Relaxed surfaces of Y5Te8 (C2/m)

Miller indices refer to the conventional cell with roughly a = 14.6 Å, b = 8.7 Å, c = 10.4 Å, beta = 133.6°. A slab's termination, or an adsorbate's site, needn't be the most stable one. Unless it was free, the lattice is the bulk crystal's, which may come from another functional.

A (11-1) slab (16 Te and 10 Y atoms), relaxed in r2SCAN+rVV10:
26
Lattice="8.3555 0 0 -2.1148 8.3729 0 0 0 25.811" pbc="T T F"
Te 0.467 2.287 7.527
Te -0.553 6.72 7.487
Y 3.146 0.91 7.989
Te 4.498 3.563 8.166
Te 3.481 7.512 8.239
Y 1.763 4.918 8.252
Y 8.283 0 9.45
Te 2.561 0.744 10.959
Y 4.168 3.376 11.207
Te 1.483 4.821 11.166
Te 5.755 6.01 11.403
Y 2.961 7.431 11.371
Te 6.738 1.705 11.51
Te 3.995 3.319 14.301
Y 5.658 5.965 14.44
Te 2.864 7.387 14.408
Te 0.895 0.203 14.645
Y 6.566 1.648 14.604
Te -0.182 4.28 14.852
Y 2.451 5.024 16.361
Y 0.615 0.106 17.559
Te 6.236 1.461 17.645
Te 5.138 5.885 17.572
Y -0.768 4.114 17.822
Te 1.911 2.738 18.284
Te 0.817 6.677 18.324

A (001) slab (16 Te and 10 Y atoms), relaxed in r2SCAN+rVV10 with the first 9 atoms held:
26
Lattice="8.3555 0 0 -3.8625 7.4092 0 0 0 29.0999" pbc="T T F"
Y 3.93 0.037 12.668
Y 6.277 3.908 12.668
Te 0.578 4.716 13.885
Te 6.508 1.12 13.981
Te 2.358 1.026 15.119
Te 4.673 4.844 15.119
Y -0.885 5.604 16.337
Y 8.092 0.16 16.402
Y 4.851 2.125 16.467
Te 2.426 1.229 7.596
Te 4.524 4.69 7.596
Y 5.075 1.99 8.857
Y 2.077 3.807 9.128
Y -1.59 6.031 9.1
Te -0.725 3.111 9.967
Te 1.399 6.614 9.967
Te 3.654 2.851 11.441
Te -2.714 6.713 11.675
Te -0.702 2.872 17.726
Te 1.622 6.704 17.726
Te -2.608 6.649 18.857
Te 3.323 3.052 19.18
Y -2.073 3.997 20.094
Y -0.01 7.4 20.094
Te 4.273 2.476 21.748
Te 0.054 5.034 21.734

A (20-1) slab (32 Te and 20 Y atoms), relaxed in r2SCAN+rVV10:
52
Lattice="8.6358 0 0 -0.0585 14.9914 0 0 0 29.586" pbc="T T F"
Y 8.633 0.024 8.043
Te 6.532 6.304 9.326
Te -0.016 9.98 9.315
Te 4.406 10.016 9.321
Te 0.112 2.487 9.44
Te 4.328 2.532 9.408
Te 2.155 13.886 9.424
Te 2.22 6.244 9.458
Te 6.507 13.83 9.58
Y 6.467 3.86 11.038
Y 2.184 11.172 10.953
Y 0.018 7.534 11.137
Y 4.413 7.563 11.121
Y 6.517 11.111 11.193
Y 4.337 0.212 11.338
Y 2.3 3.813 11.271
Y 0.145 0.078 11.621
Te 2.214 8.782 12.946
Te 4.31 12.519 12.865
Te 0.024 5.032 12.951
Te 4.425 5.109 13.027
Te 6.538 8.72 13.012
Te 0.07 12.391 12.977
Te 6.518 1.41 13.065
Te 2.28 1.394 13.154
Y 2.282 11.225 14.746
Y 6.55 3.914 14.84
Te 6.552 13.745 16.432
Te 2.314 13.73 16.521
Te 0.126 2.748 16.609
Te 2.294 6.419 16.574
Te 6.618 6.357 16.64
Te 4.407 10.031 16.559
Te 0.172 10.108 16.635
Te 4.522 2.62 16.721
Y 0.11 0.07 17.965
Y 4.495 14.928 18.248
Y 6.532 11.326 18.315
Y 2.315 4.028 18.393
Y 0.179 7.605 18.449
Y 4.419 7.577 18.465
Y 2.365 11.279 18.548
Y 6.648 3.967 18.633
Te 2.325 1.31 20.006
Te 6.612 8.896 20.128
Te 0.084 12.652 20.146
Te 6.677 1.253 20.162
Te 4.504 12.607 20.178
Te 4.426 5.123 20.265
Te 0.213 5.159 20.271
Te 2.3 8.835 20.26
Y 0.258 0.123 21.543

A (100) slab (16 Te and 10 Y atoms), relaxed in r2SCAN+rVV10 with the first 13 atoms held:
26
Lattice="8.6651 0 0 0 10.2298 0 0 0 24.0678" pbc="T T F"
Te 2.233 5.636 10.356
Te 6.432 5.636 10.356
Y 0 7.687 10.575
Y 4.333 7.89 10.982
Te 2.1 9.942 11.202
Te 6.565 9.942 11.202
Te 4.333 2.961 12.866
Te 0 3.033 13.085
Y 0 0 13.387
Y 2.263 5.115 13.387
Y 6.402 5.115 13.387
Te 0 7.197 13.689
Te 4.333 7.269 13.908
Te 0 8.424 7.644
Te 4.333 2.324 7.662
Te 4.333 8.279 7.84
Te 0 2.404 8.191
Y 2.062 0.32 8.269
Y 6.603 0.32 8.269
Y 4.333 5.22 8.375
Te 2.041 0.331 15.651
Te 6.624 0.331 15.651
Y 4.333 2.341 15.713
Y 0 2.573 16.043
Te 2.28 4.484 16.407
Te 6.385 4.484 16.407

A (31-1) slab (72 Te and 45 Y atoms), relaxed in r2SCAN+rVV10:
117
Lattice="14.8318 0 0 -3.2189 23.159 0 0 0 25.9023" pbc="T T F"
Te 6.149 3.11 7.019
Te 4.934 0.608 7.12
Te 8.9 9.488 7.303
Te -1.671 17.97 7.35
Te -0.275 2.518 7.48
Te 1.696 6.273 7.509
Te 9.514 21.578 7.547
Te 3.754 10.192 7.603
Te 5.823 13.775 7.588
Te 7.774 17.752 7.572
Te 11.226 12.08 7.775
Te 12.523 14.613 7.823
Y 2.219 1.373 8.437
Y 4.073 4.922 8.479
Y 10.42 16.71 8.529
Y 6.283 9.132 8.634
Y 8.285 12.379 8.555
Y 11.856 20.25 8.699
Y 7.41 1.014 8.971
Y 11.369 9.227 9.059
Y 0.105 16.236 9.126
Y 13.028 0.751 9.459
Te 10.201 2.064 9.469
Y 2.16 8.512 9.546
Y 6.076 16.113 9.487
Te 12.283 6.235 9.65
Te 3.074 17.361 9.575
Y 0.163 4.672 9.66
Te -0.59 9.854 9.71
Y 8.008 19.937 9.69
Te 5.218 21.429 9.653
Y 4.245 12.321 9.774
Te 1.424 13.638 9.869
Te 5.073 6.986 10.247
Te 8.956 14.746 10.255
Te -2.009 22.541 10.266
Te 2.897 3.258 10.497
Te 6.857 10.999 10.738
Te 10.613 18.651 10.737
Te 8.39 5.508 11.647
Te 6.542 1.624 11.675
Te 13.832 2.724 11.73
Y 11.056 4.123 11.687
Te 1.296 20.835 11.749
Te 1.193 6.609 11.839
Te 6.753 18.095 11.808
Y 3.965 19.448 11.763
Te 8.898 22.07 11.79
Te 10.503 9.416 11.865
Te 2.99 10.404 11.876
Te 12.335 13.083 11.922
Te 5.101 14.343 11.921
Te -0.473 17.062 11.889
Y 9.422 0.244 11.982
Y 0.194 11.755 12.018
Y 13.321 7.968 12.081
Y 2.389 15.666 12.106
Y 3.843 7.693 12.929
Y 7.791 15.387 12.906
Y 14.724 0.001 12.96
Y 7.489 3.633 13.846
Y 9.193 7.42 13.782
Y 2.075 22.881 13.76
Te 2.582 1.046 13.944
Te 10.18 2.305 13.942
Y -1.739 15.143 13.883
Te 4.693 4.983 13.987
Te 12.011 5.972 13.997
Te 6.491 8.78 14.023
Te 4.937 21.485 13.977
Te 8.683 12.664 14.134
Te 10.398 16.477 14.074
Te 3.168 17.712 14.117
Y 0.499 19.099 14.104
Te -2.288 20.453 14.057
Te -0.707 9.879 14.217
Y 11.459 11.265 14.176
Te 1.141 13.764 14.19
Te 0.826 4.389 15.125
Te 8.684 19.897 15.129
Te 4.788 12.134 15.367
Te 13.559 0.643 15.612
Te 2.612 8.401 15.61
Te 6.472 16.006 15.601
Te 6.259 1.751 15.996
Y 3.438 3.068 16.09
Te 8.272 5.534 16.154
Te 10.231 9.153 16.213
Y 7.519 10.715 16.203
Te -0.753 17.116 16.213
Y 11.289 18.61 16.176
Y 5.522 6.877 16.317
Te 1.391 21.186 16.29
Te 12.313 13.322 16.394
Y 9.488 14.637 16.404
Y -1.612 22.435 16.378
Y 4.36 22.312 16.74
Y 11.145 6.161 16.804
Y 0.271 14.37 16.894
Y 1.398 6.259 17.228
Y 7.441 18.297 17.166
Y 14.231 3.009 17.309
Y 8.875 21.838 17.337
Y 3.603 10.467 17.379
Y 5.469 14.011 17.43
Te 9.993 0.777 18.04
Te 11.291 3.31 18.091
Te 1.861 1.614 18.277
Te 3.927 5.199 18.26
Te 9.783 16.968 18.318
Te 11.522 20.796 18.294
Te 5.981 9.118 18.353
Te 7.964 12.866 18.384
Te 6.136 20.577 18.515
Te 13.614 5.901 18.56
Te 1.489 12.235 18.829
Te 2.743 14.72 18.765
